Relaxed surfaces of Mo4N2PtGa (P2/m)

Miller indices refer to the conventional cell with roughly a = 5.0 Å, b = 2.9 Å, c = 14.4 Å, beta = 90.3°. A slab's termination, or an adsorbate's site, needn't be the most stable one. Unless it was free, the lattice is the bulk crystal's, which may come from another functional.

A (001) slab with H added as an adsorbate (4 Ga, 1 H, 16 Mo, 8 N and 4 Pt atoms), relaxed in r2SCAN with the first 24 atoms held:
33
Lattice="-5.664 0 0 -2.832 -4.9333 0 0 0 27.1674" pbc="T T F"
Ga -7.08 -4.106 6.174
Ga -4.248 -4.106 6.174
Pt -5.664 -1.596 6.163
Pt -2.832 -1.596 6.163
Mo -5.664 -3.225 8.387
Mo -2.832 -3.225 8.387
Mo -4.248 -0.809 8.403
Mo -1.416 -0.809 8.403
N -7.08 -4.079 9.744
N -4.248 -4.079 9.744
N -5.664 -1.603 9.788
N -2.832 -1.603 9.788
Mo -5.664 -3.25 11.194
Mo -2.832 -3.25 11.194
Mo -4.248 -0.784 11.205
Mo -1.416 -0.784 11.205
Mo -7.08 -4.15 13.462
Mo -4.248 -4.15 13.462
Mo -5.664 -1.683 13.473
Mo -2.832 -1.683 13.473
N -5.664 -3.33 14.879
N -2.832 -3.33 14.879
N -4.248 -0.854 14.923
N -1.416 -0.854 14.923
Mo -7.053 -4.127 16.273
Mo -4.275 -4.129 16.273
Mo -5.665 -1.713 16.297
Mo -2.831 -1.679 16.261
Pt -2.837 -3.249 18.548
Ga -4.252 -0.843 18.476
Ga -1.41 -0.843 18.477
Pt -5.668 -3.487 18.564
H -2.836 -3.231 20.148

A (001) slab with H added as an adsorbate (4 Ga, 1 H, 16 Mo, 8 N and 4 Pt atoms), relaxed in r2SCAN with the first 24 atoms held:
33
Lattice="-5.664 0 0 -2.832 -4.9333 0 0 0 27.1674" pbc="T T F"
Ga -7.08 -4.106 6.174
Ga -4.248 -4.106 6.174
Pt -5.664 -1.596 6.163
Pt -2.832 -1.596 6.163
Mo -5.664 -3.225 8.387
Mo -2.832 -3.225 8.387
Mo -4.248 -0.809 8.403
Mo -1.416 -0.809 8.403
N -7.08 -4.079 9.744
N -4.248 -4.079 9.744
N -5.664 -1.603 9.788
N -2.832 -1.603 9.788
Mo -5.664 -3.25 11.194
Mo -2.832 -3.25 11.194
Mo -4.248 -0.784 11.205
Mo -1.416 -0.784 11.205
Mo -7.08 -4.15 13.462
Mo -4.248 -4.15 13.462
Mo -5.664 -1.683 13.473
Mo -2.832 -1.683 13.473
N -5.664 -3.33 14.879
N -2.832 -3.33 14.879
N -4.248 -0.854 14.923
N -1.416 -0.854 14.923
Mo -7.08 -4.136 16.273
Mo -4.248 -4.111 16.278
Mo -5.669 -1.696 16.273
Mo -2.827 -1.696 16.273
Ga -4.248 -0.982 18.496
Ga -1.416 -0.696 18.491
Pt -5.701 -3.281 18.557
Pt -2.795 -3.281 18.557
H -7.08 -3.295 19.716

A (001) slab (4 Ga, 16 Mo, 8 N and 4 Pt atoms), relaxed in r2SCAN with the first 24 atoms held:
32
Lattice="-5.664 0 0 -2.832 -4.9333 0 0 0 27.1674" pbc="T T F"
Ga -7.08 -4.106 6.174
Ga -4.248 -4.106 6.174
Pt -5.664 -1.596 6.163
Pt -2.832 -1.596 6.163
Mo -5.664 -3.225 8.387
Mo -2.832 -3.225 8.387
Mo -4.248 -0.809 8.403
Mo -1.416 -0.809 8.403
N -7.08 -4.079 9.744
N -4.248 -4.079 9.744
N -5.664 -1.603 9.788
N -2.832 -1.603 9.788
Mo -5.664 -3.25 11.194
Mo -2.832 -3.25 11.194
Mo -4.248 -0.784 11.205
Mo -1.416 -0.784 11.205
Mo -7.08 -4.15 13.462
Mo -4.248 -4.15 13.462
Mo -5.664 -1.683 13.473
Mo -2.832 -1.683 13.473
N -5.664 -3.33 14.879
N -2.832 -3.33 14.879
N -4.248 -0.854 14.923
N -1.416 -0.854 14.923
Mo -7.083 -4.122 16.264
Mo -4.245 -4.122 16.264
Mo -5.664 -1.71 16.283
Mo -2.832 -1.704 16.276
Pt -5.665 -3.365 18.508
Pt -2.833 -3.275 18.511
Ga -4.25 -0.818 18.493
Ga -1.415 -0.819 18.494
